Relaxed structures from a DFT study of these cases:
- an O vacancy near the interface of amorphous SiO2 on amorphous InGaZnO4 (model 2)
- an O vacancy with added H near the interface of amorphous SiO2 on amorphous InGaZnO4 (model 2)

They can include metastable forms and reference structures, such as a clean host or a free molecule. Learned potentials proposed many of the starting structures, and made any amorphous part.

A periodic cell (Ga20HIn20O149Si35Zn20, net moment 1 μB), relaxed in r2SCAN:
245
Lattice="11 0 0 0 11 0 0 0 26.7144" pbc="T T T"
O 3.471 9.067 0.123
In 0.049 9.201 0.131
Zn 9.262 1.341 0.382
In 8.742 6.347 0.42
Zn 10.829 3.753 0.715
O 6.678 6.859 0.739
O 7.469 1.824 0.848
O 6.762 9.543 0.859
Ga 2.693 10.6 1.134
O 9.847 10.631 1.053
Zn 6.183 0.548 1.214
Zn 2.605 7.571 1.207
O 9.741 7.922 1.423
O 3.914 6.285 1.679
O 4.43 0.056 1.761
Zn 2.494 2.626 1.775
O 1.513 9.284 1.821
O 9.877 2.56 2.019
O 1.181 4.162 2.073
O 9.073 5.255 2.138
O 1.8 0.921 2.215
In 8.361 9.354 2.365
Zn 10.73 0.712 2.545
In 7.937 3.171 2.616
In 5.683 6.603 2.631
Zn 10.659 6.751 2.687
O 3.78 3.435 2.862
O 1.51 6.924 2.937
In 2.827 5.26 3.206
O 7.475 7.555 3.429
Ga 4.684 10.25 3.436
O 6.609 1.908 3.557
O 6.718 4.951 3.609
Ga 1.745 8.654 3.646
O 9.003 10.889 3.581
O 3.633 8.757 3.698
In 0.047 3.559 3.761
O 6.49 10.116 3.755
Ga 8.434 5.831 3.903
Zn 4.819 2.392 4.066
O 0.26 1.616 4.334
Zn 2.019 0.831 4.362
O 9.127 4.001 4.438
O 4.442 6.218 4.438
O 3.964 0.581 4.51
O 9.987 6.674 4.529
Ga 7.4 0.598 4.612
O 0.995 10.022 4.645
O 1.566 4.618 5.073
Zn 6.941 8.562 5.138
Zn 10.156 0.076 5.199
Ga 5.736 5.068 5.335
Ga 3.759 7.684 5.486
O 1.838 7.755 5.547
O 4.567 3.598 5.648
O 8.718 1.297 5.768
O 5.095 8.956 5.976
O 6.68 6.663 6.103
O 8.366 9.509 6.06
Ga 2.76 3.595 6.161
In 0.281 6.284 6.17
O 6.26 0.874 6.307
O 2.41 1.759 6.308
O 7.059 4.17 6.416
In 4.374 0 6.534
In 9.091 3.223 6.47
Ga 1.138 9.43 6.484
O 0.036 10.91 6.976
O 4.018 6.63 7.053
O 9.575 5.263 7.176
Zn 6.183 2.646 7.297
Ga 7.753 5.739 7.329
O 2.749 9.825 7.266
Zn 7.937 0.389 7.402
Ga 0.93 1.435 7.435
O 10.902 8.265 7.444
O 10.943 2.981 7.475
Zn 5.617 7.692 7.513
Ga 9.079 8.789 7.555
O 2.804 4.075 7.926
O 8.062 2.274 8.183
O 1.101 6.064 8.223
O 8.206 7.369 8.343
Ga 3.002 5.914 8.378
O 4.452 0.584 8.597
Zn 0.089 4.447 8.749
O 8.418 10.072 8.786
Zn 3.369 2.45 8.858
O 5.417 3.023 9.023
O 1.701 1.365 9.11
O 7.197 5.215 9.08
O 5.446 8.71 9.059
Ga 0.687 7.783 9.237
In 3.568 9.682 9.186
O 2.603 7.724 9.568
O 4.181 5.714 9.828
Ga 8.73 6.148 9.807
Ga 8.617 2.692 9.86
Ga 5.666 4.607 9.931
O 0.532 9.544 10.028
Zn 9.869 10.541 10.022
O 9.967 1.476 10.187
O 9.497 4.368 10.191
O 10.341 7.048 10.242
In 7.063 8.926 10.296
In 5.275 1.302 10.454
Ga 0.707 1.957 10.51
O 3.682 2.598 10.849
O 1.041 3.79 10.802
O 7.364 2.136 11.135
Ga 3.708 7.061 11.127
O 3.525 10.575 11.071
O 7.895 7.1 11.173
O 6.121 10.588 11.333
O 8.757 9.722 11.525
Ga 2.742 3.891 11.633
In 1.593 10.096 11.73
O 5.895 4.706 11.769
Zn 10.58 4.657 11.916
O 5.309 7.83 11.871
O 0.918 1.075 12.095
O 2.966 5.663 12.218
In 9.673 7.924 12.238
O 2.721 8.247 12.292
In 7.671 0.384 12.429
Zn 6.909 3.359 12.698
In 6.699 6.388 12.755
In 4.421 9.613 12.758
O 10.778 6.277 12.868
Zn 1.47 7.018 13.143
O 0.302 9.057 13.279
O 2.598 3.387 13.411
O 6.162 1.796 13.493
O 8.082 4.722 13.525
O 10.353 3.454 13.611
O 8.165 7.569 13.822
O 2.445 10.484 13.796
O 9.006 0.745 13.855
In 0.958 2.079 13.874
In 3.482 5.052 14.221
O 5.593 10.427 14.225
O 5.291 6.189 14.402
Si 1.138 9.839 14.462
Si 9.178 4.085 14.564
Si 5.605 0.948 14.766
O 0.175 0.045 15.006
O 2.179 6.465 15.055
Si 9.537 10.983 15.141
O 4.155 1.487 15.279
Si 8.166 8.107 15.341
O 8.939 9.509 15.321
O 8.291 3.014 15.409
O 4.031 8.209 15.599
O 1.624 2.43 15.731
Si 5.303 7.209 15.693
O 1.431 8.884 15.725
O 9.842 4.999 15.757
O 6.608 8.114 15.811
O 6.608 1.114 16.047
Si 2.519 7.738 16.008
Si 3.147 2.385 16.139
O 3.858 3.958 16.12
O 9.207 0.787 16.499
Si 7.989 1.841 16.466
O 8.905 7.259 16.488
O 5.093 6.194 16.943
Si 9.35 5.83 17.058
Si 4.597 4.73 17.392
O 2.518 7.491 17.592
O 3.131 1.98 17.699
O 8.114 5.091 17.804
O 5.825 3.84 17.877
O 7.959 2.43 17.97
O 10.452 6.113 18.212
O 0.694 0.824 18.434
Si 7.344 3.83 18.444
O 3.518 4.875 18.565
Si 1.977 1.802 18.806
Si 2.499 7.955 19.132
O 1.349 3.213 19.288
O 9.791 9.828 19.297
O 2.924 9.494 19.369
Si 10.809 0.086 19.586
Si 10.796 6.577 19.727
O 1.037 7.602 19.701
O 2.83 1.096 20.003
Si 3.73 5.5 20.049
O 3.539 7.088 19.995
O 7.362 3.871 20.058
O 9.922 1.164 20.435
O 5.248 5.325 20.482
O 9.644 7.458 20.484
Si 2.508 10.593 20.496
O 0.13 5.215 20.567
Si 9.259 9.027 20.645
O 0.914 10.488 20.622
Si 1.248 4.037 20.676
O 2.671 4.754 21.008
O 7.674 9.099 21.031
Si 6.38 4.457 21.192
O 0.972 2.94 21.826
Si 9.431 0.607 21.885
O 9.814 9.981 21.901
O 3.145 10.362 21.938
O 7.809 0.583 22.022
O 5.637 3.286 22.011
O 7.186 5.476 22.133
O 5.64 9.993 22.328
Si 7.231 10.067 22.285
O 10.108 1.514 23.033
Si 4.328 10.654 22.976
O 4.631 1.211 23.228
Si 0.467 2.385 23.244
Si 5.069 2.728 23.403
Si 7.952 5.823 23.482
O 8.572 7.308 23.487
O 9.251 4.879 23.589
O 7.783 9.702 23.779
O 3.762 3.55 23.959
O 1.486 1.46 24.104
O 0.351 3.668 24.208
O 0.549 6.266 24.217
Si 8.78 8.617 24.446
O 3.932 10.017 24.39
O 6.257 2.939 24.512
Si 10.554 5.011 24.523
O 2.983 7.56 24.659
O 6.953 5.505 24.755
O 10.22 9.07 24.915
Si 1.775 6.633 25.237
Si 3.92 8.723 25.343
Si 3.394 3.928 25.5
O 5.471 8.226 25.461
Si 6.34 4.196 25.551
Si 1.412 1.512 25.739
O 2.402 5.176 25.65
O 8.054 8.065 25.834
O 10.068 5.05 26.097
O 2.64 2.62 26.239
O 4.833 4.316 26.174
O 1.713 0.034 26.297
O 0.007 2.079 26.316
O 1.163 7.341 26.548
Si 6.602 8.258 26.599
H 7.279 3.997 26.658

A periodic cell (Ga20HIn20O149Si35Zn20, net moment 1 μB), relaxed in r2SCAN:
245
Lattice="11 0 0 0 11 0 0 0 26.7144" pbc="T T T"
In 8.625 6.173 0.102
In 0.086 9.037 0.06
O 3.5 9.087 0.146
Zn 9.034 1.08 0.208
O 7.028 1.512 0.178
Zn 10.618 3.527 0.632
O 6.731 7.032 0.752
O 6.852 9.629 0.971
O 9.791 10.485 1.005
Ga 2.579 10.56 1.128
O 9.787 7.687 1.245
Zn 2.711 7.58 1.255
Zn 6.087 0.407 1.452
O 9.441 2.356 1.73
Zn 2.249 2.619 1.709
O 4.002 6.238 1.679
O 4.259 0.04 1.844
O 1.458 9.2 1.821
O 0.896 4.141 2.037
O 8.912 5.222 2.01
O 1.619 0.881 2.154
Zn 10.789 6.397 2.333
In 8.541 9.188 2.28
Zn 10.562 0.733 2.447
In 5.753 6.667 2.594
In 7.945 3.332 2.778
O 3.511 3.337 2.902
O 1.546 6.841 2.91
O 6.532 1.825 3.21
In 2.898 5.269 3.218
O 7.521 7.613 3.464
Ga 4.525 10.22 3.498
O 8.912 10.807 3.538
O 6.738 5.014 3.641
Ga 1.608 8.582 3.646
O 3.51 8.721 3.725
Ga 8.498 5.949 3.799
O 6.334 10.135 3.778
In 0.133 3.643 3.92
Zn 4.748 2.357 3.978
O 0.136 1.639 4.226
Zn 1.896 0.823 4.275
O 10.137 6.617 4.324
O 9.149 4.045 4.418
O 4.462 6.264 4.424
O 3.837 0.607 4.512
Ga 7.316 0.597 4.487
O 0.891 10.013 4.617
O 1.606 4.67 5.109
Zn 6.876 8.637 5.143
Zn 10.065 0.103 5.15
Ga 5.727 5.126 5.338
Ga 3.701 7.706 5.473
O 1.772 7.777 5.547
O 8.607 1.373 5.622
O 4.57 3.611 5.552
O 5.014 9.002 5.983
In 0.24 6.331 6.141
O 6.641 6.727 6.124
O 8.299 9.573 6.098
O 6.174 0.945 6.213
Ga 2.792 3.607 6.16
O 2.335 1.8 6.272
O 7.029 4.211 6.418
In 4.292 0.057 6.527
In 9.036 3.251 6.46
Ga 1.067 9.481 6.468
O 10.959 10.977 6.929
O 3.971 6.648 7.03
O 9.537 5.317 7.105
Zn 7.868 0.388 7.302
Zn 6.149 2.669 7.278
Ga 7.726 5.795 7.328
O 2.666 9.882 7.271
Ga 0.881 1.478 7.427
O 10.897 3.03 7.439
O 10.851 8.309 7.438
Zn 5.552 7.731 7.511
Ga 9.032 8.835 7.587
O 2.826 4.1 7.918
O 8.041 2.254 8.142
O 1.066 6.083 8.202
Ga 2.97 5.947 8.379
O 8.18 7.401 8.364
O 4.422 0.611 8.588
Zn 0.053 4.478 8.74
O 8.362 10.123 8.791
Zn 3.344 2.479 8.874
O 5.411 3.044 9.015
O 1.665 1.413 9.094
O 7.191 5.227 9.07
O 5.401 8.731 9.069
Ga 0.657 7.806 9.23
In 3.521 9.709 9.182
O 2.572 7.734 9.551
Ga 8.595 2.688 9.829
O 4.179 5.752 9.814
Ga 8.707 6.163 9.82
Ga 5.654 4.631 9.927
O 0.504 9.568 10.025
Zn 9.828 10.558 10.024
O 9.957 1.493 10.17
O 9.483 4.371 10.166
O 10.317 7.066 10.236
In 7.023 8.938 10.312
In 5.27 1.323 10.444
Ga 0.689 1.974 10.524
O 3.679 2.625 10.849
O 1.03 3.806 10.813
O 7.352 2.141 11.117
Ga 3.705 7.079 11.13
O 3.492 10.594 11.069
O 7.875 7.11 11.186
O 6.093 10.611 11.34
O 8.729 9.733 11.53
Ga 2.73 3.907 11.648
In 1.565 10.106 11.741
O 5.904 4.726 11.761
Zn 10.559 4.652 11.926
O 5.303 7.857 11.884
O 0.906 1.094 12.109
O 2.982 5.674 12.227
In 9.657 7.938 12.249
O 2.705 8.261 12.276
In 7.645 0.392 12.452
Zn 6.923 3.377 12.684
O 10.771 6.287 12.848
In 6.69 6.402 12.779
In 4.4 9.644 12.768
Zn 1.47 7.013 13.133
O 0.291 9.066 13.291
O 2.593 3.399 13.42
O 6.194 1.824 13.508
O 8.084 4.725 13.539
O 10.348 3.457 13.628
O 8.165 7.578 13.839
O 2.437 10.484 13.808
O 8.998 0.74 13.868
In 0.96 2.087 13.904
In 3.485 5.048 14.249
O 5.598 10.465 14.223
O 5.29 6.191 14.424
Si 1.13 9.84 14.482
Si 9.178 4.095 14.588
Si 5.623 0.982 14.781
O 0.171 0.053 15.023
O 2.163 6.467 15.029
Si 9.528 10.991 15.164
O 4.17 1.536 15.26
O 8.946 9.511 15.347
Si 8.16 8.114 15.363
O 8.303 3.035 15.458
O 4.015 8.202 15.612
O 1.649 2.462 15.75
Si 5.3 7.218 15.715
O 1.424 8.877 15.74
O 9.851 5.025 15.759
O 6.593 8.141 15.806
Si 2.504 7.718 16.012
O 6.61 1.148 16.076
Si 3.172 2.408 16.163
O 3.874 3.986 16.176
O 9.202 0.797 16.52
Si 7.993 1.865 16.521
O 8.868 7.251 16.515
O 5.111 6.213 16.974
Si 9.383 5.842 17.081
Si 4.655 4.74 17.444
O 2.506 7.399 17.581
O 3.181 1.954 17.703
O 5.911 3.869 17.879
O 8.206 5.083 17.894
O 7.985 2.435 18.036
O 10.53 6.154 18.179
O 0.741 0.815 18.404
Si 7.395 3.847 18.533
O 3.657 4.836 18.684
Si 2.027 1.773 18.813
Si 2.541 7.897 19.116
O 9.81 9.807 19.244
O 1.434 3.196 19.297
O 2.929 9.456 19.265
Si 10.833 0.063 19.536
Si 10.84 6.556 19.723
O 1.107 7.547 19.747
O 2.873 1.036 19.994
O 3.624 7.085 19.981
O 7.366 3.932 20.146
Si 3.813 5.502 20.161
O 9.944 1.164 20.349
O 9.681 7.449 20.45
Si 2.529 10.52 20.433
O 0.144 5.168 20.526
Si 9.277 9.015 20.605
O 0.934 10.45 20.567
Si 1.288 4.021 20.683
O 5.286 5.366 20.746
O 7.691 9.071 20.996
O 2.682 4.778 21.056
Si 6.465 4.482 21.381
Si 9.395 0.624 21.785
O 1.01 2.901 21.816
O 9.82 10.012 21.83
O 3.183 10.183 21.843
O 7.769 0.578 21.875
O 5.739 3.258 22.143
Si 7.253 10.056 22.244
O 7.308 5.399 22.386
O 5.673 9.89 22.384
O 10.033 1.554 22.938
Si 4.307 10.542 22.924
O 4.55 1.123 23.065
Si 0.46 2.292 23.197
Si 5.131 2.56 23.444
O 9.662 5.073 23.422
O 8.723 7.447 23.397
Si 8.265 5.894 23.59
O 7.897 9.827 23.728
O 1.368 1.229 24.038
O 3.88 3.366 24.131
O 0.463 3.5 24.255
O 1.008 6.027 24.272
O 3.823 9.949 24.338
Si 8.874 8.718 24.395
Si 10.823 4.942 24.515
O 6.322 2.494 24.558
O 3.29 7.373 24.818
O 10.346 9.122 24.843
O 7.659 5.661 25.047
Si 2.117 6.403 25.391
Si 4.003 8.731 25.377
O 5.603 8.493 25.477
Si 1.202 1.286 25.666
Si 3.456 3.533 25.682
O 8.156 8.304 25.83
O 2.801 4.986 25.914
Si 6.343 2.797 26.147
O 10.293 4.98 26.068
O 10.773 1.833 26.205
O 2.366 2.398 26.25
O 1.551 10.835 26.278
O 4.797 3.177 26.574
H 7.185 3.927 26.569
O 1.355 7.173 26.59
Si 6.725 8.418 26.606

A periodic cell (Ga20HIn20O149Si35Zn20, charge +1), relaxed in r2SCAN:
245
Lattice="11 0 0 0 11 0 0 0 26.7144" pbc="T T T"
O 4.813 3.276 0.003
In 0.052 9.057 0.046
O 7.066 1.445 0.145
In 8.684 6.131 0.112
Zn 9.099 1.148 0.222
O 3.539 8.996 0.166
Zn 10.752 3.537 0.604
O 6.721 6.883 0.74
O 6.769 9.467 0.911
Zn 5.938 0.199 0.98
O 9.762 10.515 0.993
Ga 2.588 10.484 1.113
Zn 2.646 7.499 1.228
O 9.737 7.768 1.239
Zn 2.279 2.491 1.675
O 3.934 6.157 1.706
O 4.263 0.049 1.774
O 9.559 2.461 1.797
H 4.37 3.601 1.836
O 1.437 9.166 1.798
O 1.095 4.027 2.052
O 9.062 5.303 2.054
O 1.659 0.806 2.192
In 7.7 3.483 2.193
In 8.461 9.223 2.257
Zn 10.57 0.691 2.461
Zn 10.671 6.616 2.469
O 3.802 3.352 2.592
In 5.694 6.697 2.585
O 1.486 6.852 2.921
O 6.615 1.997 3.266
In 2.799 5.243 3.257
O 7.476 7.63 3.431
Ga 4.581 10.282 3.461
O 8.956 10.805 3.514
O 6.686 5.054 3.579
Ga 1.64 8.603 3.636
In 10.902 3.559 3.7
O 3.534 8.787 3.694
O 6.385 10.209 3.745
Ga 8.442 5.891 3.839
Zn 4.89 2.336 4.055
O 0.129 1.615 4.224
Zn 1.888 0.812 4.324
Ga 7.403 0.706 4.354
O 9.07 4.094 4.411
O 4.409 6.308 4.396
O 10.02 6.726 4.404
O 3.859 0.657 4.469
O 0.903 10.009 4.619
O 1.524 4.578 4.957
Zn 6.899 8.682 5.101
Zn 10.056 0.068 5.17
O 4.399 3.715 5.333
Ga 5.68 5.147 5.288
Ga 3.706 7.747 5.468
O 1.774 7.766 5.524
O 8.613 1.352 5.629
O 5.037 9.037 5.944
Ga 2.69 3.6 6.106
In 0.186 6.349 6.127
O 6.638 6.737 6.07
O 8.326 9.579 6.076
O 6.139 1.025 6.218
O 2.319 1.779 6.252
In 9.003 3.267 6.398
O 6.925 4.217 6.403
In 4.299 0.083 6.517
Ga 1.072 9.475 6.468
O 10.969 10.967 6.932
O 3.982 6.686 7.019
O 9.489 5.317 7.101
O 2.692 9.861 7.233
Zn 7.839 0.386 7.26
Ga 7.674 5.792 7.307
Ga 0.85 1.494 7.415
Zn 6.186 2.66 7.354
O 10.89 3.058 7.367
O 10.843 8.307 7.422
Zn 5.578 7.763 7.475
Ga 9.02 8.839 7.58
O 2.847 4.117 7.841
O 8.057 2.283 8.119
O 1.047 6.071 8.143
Ga 2.959 5.962 8.342
O 8.147 7.407 8.334
O 4.394 0.623 8.583
Zn 10.981 4.494 8.697
O 8.346 10.138 8.766
Zn 3.326 2.514 8.858
O 5.386 3.052 9.04
O 5.397 8.748 9.038
O 1.648 1.456 9.07
O 7.153 5.244 9.053
Ga 0.64 7.815 9.218
In 3.515 9.711 9.168
O 2.546 7.735 9.515
Ga 8.585 2.692 9.822
O 4.131 5.744 9.807
Ga 8.676 6.175 9.799
Ga 5.628 4.649 9.931
O 0.485 9.577 10.016
Zn 9.807 10.575 10.012
O 9.961 1.509 10.136
O 9.463 4.385 10.139
O 10.294 7.067 10.198
In 6.998 8.947 10.31
In 5.216 1.328 10.462
Ga 0.688 1.999 10.52
O 3.633 2.639 10.841
O 1.017 3.829 10.81
O 7.341 2.148 11.101
Ga 3.681 7.079 11.128
O 3.475 10.601 11.051
O 7.859 7.121 11.172
O 6.071 10.622 11.32
O 8.709 9.741 11.509
Ga 2.711 3.933 11.66
In 1.546 10.121 11.734
O 5.895 4.745 11.754
Zn 10.554 4.675 11.915
O 5.287 7.87 11.855
O 0.898 1.111 12.099
O 2.971 5.695 12.244
In 9.641 7.952 12.239
O 2.687 8.274 12.253
In 7.61 0.396 12.452
Zn 6.926 3.395 12.671
O 10.772 6.314 12.823
In 6.676 6.418 12.78
In 4.376 9.646 12.767
Zn 1.455 7.056 13.179
O 0.293 9.068 13.296
O 2.575 3.428 13.428
O 6.173 1.845 13.48
O 8.078 4.748 13.526
O 10.334 3.476 13.608
O 8.983 0.739 13.845
O 8.156 7.595 13.827
O 2.435 10.489 13.79
In 0.941 2.109 13.9
O 5.607 10.485 14.184
In 3.453 5.081 14.278
O 5.268 6.226 14.412
Si 1.128 9.861 14.482
Si 9.17 4.114 14.58
Si 5.612 1.002 14.758
O 0.164 0.082 14.993
Si 9.518 0.002 15.146
O 2.161 6.516 15.087
O 4.152 1.542 15.225
O 8.958 9.513 15.335
O 8.293 3.052 15.441
Si 8.163 8.121 15.358
O 4.021 8.248 15.609
O 1.642 2.486 15.741
O 9.856 5.035 15.749
Si 5.292 7.245 15.71
O 6.597 8.154 15.8
O 1.427 8.926 15.757
O 6.596 1.172 16.051
Si 3.169 2.418 16.142
Si 2.517 7.781 16.062
O 3.888 3.99 16.169
O 9.188 0.811 16.496
Si 7.982 1.882 16.507
O 8.868 7.251 16.505
O 5.081 6.235 16.96
Si 9.41 5.854 17.082
Si 4.66 4.754 17.442
O 2.558 7.542 17.646
O 3.184 1.945 17.673
O 5.937 3.919 17.881
O 8.26 5.085 17.924
O 7.977 2.443 18.023
O 10.576 6.192 18.155
O 0.767 0.776 18.421
Si 7.417 3.859 18.543
O 3.655 4.826 18.679
Si 2.037 1.77 18.791
Si 2.594 7.92 19.221
O 1.411 3.184 19.259
O 9.893 9.773 19.274
O 3.011 9.453 19.509
Si 10.878 0.052 19.581
Si 10.867 6.547 19.718
O 1.148 7.522 19.803
O 2.912 1.089 19.976
O 3.673 7.037 20.023
O 7.387 3.917 20.158
Si 3.807 5.446 20.178
O 9.939 1.13 20.374
O 9.696 7.42 20.448
O 0.12 5.138 20.501
Si 9.304 8.985 20.61
Si 2.579 10.621 20.555
Si 1.261 3.99 20.655
O 0.98 10.524 20.662
O 5.248 5.216 20.808
O 2.646 4.744 21.046
O 7.709 9.051 20.971
Si 6.499 4.425 21.42
Si 9.415 0.578 21.814
O 0.991 2.862 21.788
O 7.793 0.538 21.923
O 9.833 9.962 21.855
O 3.213 10.545 22.014
Si 7.248 10.013 22.224
O 5.915 3.177 22.268
O 5.657 9.889 22.331
O 7.298 5.413 22.398
O 10.072 1.491 22.973
Si 4.422 10.626 23.056
Si 0.493 2.248 23.183
O 9.636 4.939 23.426
O 8.805 7.35 23.435
O 4.931 1.091 23.5
Si 8.276 5.817 23.615
Si 5.372 2.625 23.665
O 7.842 9.709 23.715
O 1.431 1.207 24.029
O 4.016 3.387 24.205
O 0.517 3.456 24.249
O 0.971 5.999 24.231
Si 8.871 8.657 24.385
O 3.89 9.915 24.399
Si 10.827 4.877 24.489
O 6.506 2.863 24.819
O 3.229 7.346 24.779
O 10.311 9.15 24.847
O 7.69 5.577 25.089
Si 2.063 6.382 25.36
O 5.583 8.293 25.435
Si 4.002 8.646 25.373
Si 1.271 1.266 25.651
Si 3.505 3.557 25.719
O 8.154 8.201 25.816
O 2.756 4.971 25.912
O 10.338 4.943 26.06
O 10.863 1.828 26.232
O 2.454 2.359 26.255
O 1.589 10.807 26.269
Si 6.463 2.971 26.455
O 1.302 7.165 26.554
Si 6.707 8.237 26.555

A periodic cell (Ga20HIn20O149Si35Zn20, charge +1), relaxed in r2SCAN:
245
Lattice="11 0 0 0 11 0 0 0 26.7144" pbc="T T T"
In 0.009 9.048 0.048
O 7.238 1.946 0.075
O 3.404 9.124 0.13
Zn 9.173 1.324 0.263
In 8.587 6.148 0.454
Zn 10.81 3.696 0.717
O 6.843 7.343 0.803
H 7.373 4.569 1.002
O 9.79 10.624 0.957
O 6.647 9.909 1.111
Ga 2.568 10.587 1.124
Zn 2.67 7.602 1.248
O 9.693 7.877 1.299
Zn 6.097 0.832 1.355
O 4.042 6.345 1.679
O 4.28 0.211 1.753
Zn 2.467 2.582 1.777
O 1.418 9.238 1.821
O 9.581 2.563 1.856
O 1.149 4.114 2.083
O 1.663 0.912 2.172
O 9.323 5.453 2.306
In 8.434 9.378 2.278
Zn 10.622 0.799 2.465
In 7.9 3.588 2.584
In 5.772 6.788 2.626
Zn 10.754 6.792 2.575
O 3.782 3.459 2.776
O 1.578 6.929 2.974
O 6.607 1.952 3.127
In 2.911 5.292 3.173
Ga 4.608 10.377 3.399
O 7.531 7.736 3.496
O 8.972 10.931 3.529
O 6.801 5.173 3.69
Ga 1.708 8.694 3.665
O 3.599 8.865 3.691
In 0.049 3.695 3.805
O 6.386 10.269 3.847
Zn 4.827 2.459 4.018
Ga 8.536 6.07 4
O 0.189 1.718 4.25
Zn 1.941 0.903 4.327
O 4.476 6.357 4.412
O 3.898 0.712 4.481
Ga 7.377 0.755 4.451
O 9.146 4.151 4.479
O 10.091 6.9 4.559
O 0.957 10.097 4.636
O 1.579 4.704 5.059
Zn 10.105 0.191 5.166
Zn 6.911 8.763 5.172
Ga 5.729 5.231 5.37
O 4.552 3.73 5.528
Ga 3.757 7.788 5.481
O 8.644 1.457 5.634
O 1.845 7.862 5.566
O 5.056 9.071 6.02
Ga 2.773 3.685 6.143
O 6.699 6.812 6.128
O 8.345 9.672 6.131
O 6.194 1.076 6.197
In 0.289 6.405 6.203
O 2.374 1.863 6.274
O 7.024 4.295 6.444
In 4.341 0.131 6.511
In 9.066 3.332 6.481
Ga 1.11 9.552 6.486
O 10.995 0.044 6.935
O 4.036 6.688 7.023
O 9.558 5.378 7.154
Zn 7.9 0.453 7.296
Zn 6.193 2.741 7.318
O 2.71 9.972 7.274
Ga 0.914 1.545 7.432
Ga 7.748 5.862 7.357
O 10.931 3.095 7.456
Zn 5.598 7.796 7.533
O 10.897 8.38 7.465
Ga 9.071 8.902 7.61
O 2.852 4.165 7.902
O 8.072 2.317 8.154
O 1.098 6.131 8.21
Ga 3.01 6.011 8.373
O 8.207 7.473 8.387
O 4.473 0.659 8.589
Zn 0.088 4.521 8.787
O 8.384 10.187 8.811
Zn 3.378 2.548 8.871
O 5.429 3.102 9.038
O 1.705 1.471 9.092
O 7.202 5.302 9.092
O 5.423 8.767 9.103
In 3.553 9.771 9.187
Ga 0.682 7.871 9.254
O 2.597 7.793 9.536
O 4.196 5.806 9.818
Ga 8.731 6.215 9.844
Ga 8.612 2.725 9.853
Ga 5.672 4.689 9.944
O 0.523 9.628 10.042
Zn 9.84 10.606 10.062
O 9.984 1.541 10.175
O 9.489 4.415 10.185
O 10.342 7.115 10.245
In 7.053 8.982 10.33
In 5.279 1.36 10.464
Ga 0.72 2.006 10.526
O 1.038 3.847 10.803
O 3.688 2.665 10.853
O 7.361 2.166 11.13
Ga 3.725 7.115 11.145
O 3.505 10.634 11.082
O 7.89 7.148 11.215
O 6.102 10.646 11.361
O 8.74 9.769 11.554
Ga 2.733 3.941 11.656
O 5.9 4.767 11.776
In 1.578 10.137 11.767
Zn 10.554 4.666 11.947
O 5.313 7.886 11.918
O 0.922 1.127 12.112
O 3.002 5.701 12.235
In 9.659 7.968 12.289
O 2.708 8.291 12.271
In 7.644 0.419 12.491
Zn 6.894 3.398 12.691
In 6.694 6.431 12.812
In 4.409 9.675 12.784
O 10.773 6.306 12.85
Zn 1.481 7.019 13.118
O 0.288 9.089 13.302
O 2.577 3.422 13.422
O 6.188 1.844 13.533
O 8.065 4.734 13.536
O 10.321 3.454 13.621
O 2.425 10.498 13.831
O 9 0.754 13.903
In 0.946 2.102 13.915
O 8.165 7.598 13.879
In 3.492 5.045 14.269
O 5.597 10.487 14.251
O 5.29 6.187 14.466
Si 1.119 9.848 14.508
Si 9.149 4.09 14.583
Si 5.614 1.006 14.812
O 2.154 6.466 14.994
O 0.159 0.054 15.064
Si 9.515 0.01 15.211
O 4.153 1.556 15.274
Si 8.155 8.125 15.409
O 8.911 9.538 15.396
O 8.276 3.049 15.475
O 9.819 5.032 15.735
O 3.999 8.182 15.675
O 1.629 2.478 15.758
Si 5.288 7.202 15.768
O 1.416 8.868 15.753
O 6.589 8.117 15.86
Si 2.476 7.689 16.015
O 6.588 1.182 16.116
Si 3.146 2.405 16.19
O 3.847 3.981 16.228
O 8.899 7.269 16.547
O 9.183 0.83 16.559
Si 7.974 1.898 16.565
O 5.084 6.199 17.027
Si 9.368 5.825 17.069
Si 4.62 4.731 17.501
O 2.417 7.274 17.563
O 3.138 1.907 17.717
O 8.168 5.116 17.901
O 5.879 3.872 17.959
O 7.973 2.483 18.082
O 10.563 6.023 18.136
O 0.676 0.81 18.47
Si 7.372 3.893 18.584
O 3.627 4.799 18.75
Si 2.013 1.709 18.852
Si 2.448 7.808 19.085
O 2.75 9.389 19.141
O 9.882 9.689 19.145
O 1.452 3.131 19.364
Si 10.785 10.999 19.566
Si 10.791 6.423 19.688
O 1.047 7.424 19.773
O 2.881 0.921 19.988
O 3.57 7.069 19.976
O 7.339 4.046 20.21
Si 3.736 5.49 20.217
O 9.569 7.291 20.324
O 9.761 0.943 20.436
Si 9.244 8.872 20.431
Si 2.481 10.406 20.383
O 0.048 5.057 20.537
O 0.898 10.458 20.63
Si 1.234 3.962 20.728
O 7.631 9.024 20.681
O 5.181 5.349 20.884
O 2.59 4.78 21.108
Si 6.343 4.406 21.446
O 9.822 9.699 21.749
O 3.206 9.863 21.696
Si 9.4 0.294 21.894
O 0.927 2.853 21.864
O 5.68 3.058 22.032
Si 7.245 9.597 22.17
O 7.825 0.136 22.29
O 5.672 9.62 22.449
O 4.378 0.923 22.741
O 7.017 5.221 22.692
Si 4.266 10.321 22.805
O 10.116 1.224 23.002
Si 0.373 2.23 23.232
Si 4.997 2.289 23.265
O 7.936 8.597 23.253
O 9.427 5.257 23.565
O 3.847 3.202 24.005
Si 7.888 5.291 24.037
O 1.434 1.378 24.119
O 0.022 3.452 24.205
O 0.951 5.897 24.304
O 3.741 9.89 24.266
O 6.126 1.977 24.398
Si 10.661 4.963 24.571
Si 8.615 8.227 24.654
O 3.214 7.36 24.819
O 10.177 8.315 24.944
O 7.938 6.676 24.969
O 7.419 4.142 25.112
Si 2.074 6.348 25.392
Si 3.913 8.728 25.372
Si 3.589 3.533 25.575
O 5.504 8.523 25.569
Si 1.329 1.371 25.743
Si 6.499 2.897 25.677
O 2.841 4.938 25.812
O 7.956 9.111 25.838
O 10.139 5.02 26.134
O 2.616 2.36 26.285
O 5.067 3.441 26.288
O 1.515 10.857 26.269
O 10.978 2.007 26.362
O 1.33 7.097 26.618
Si 6.631 8.746 26.684
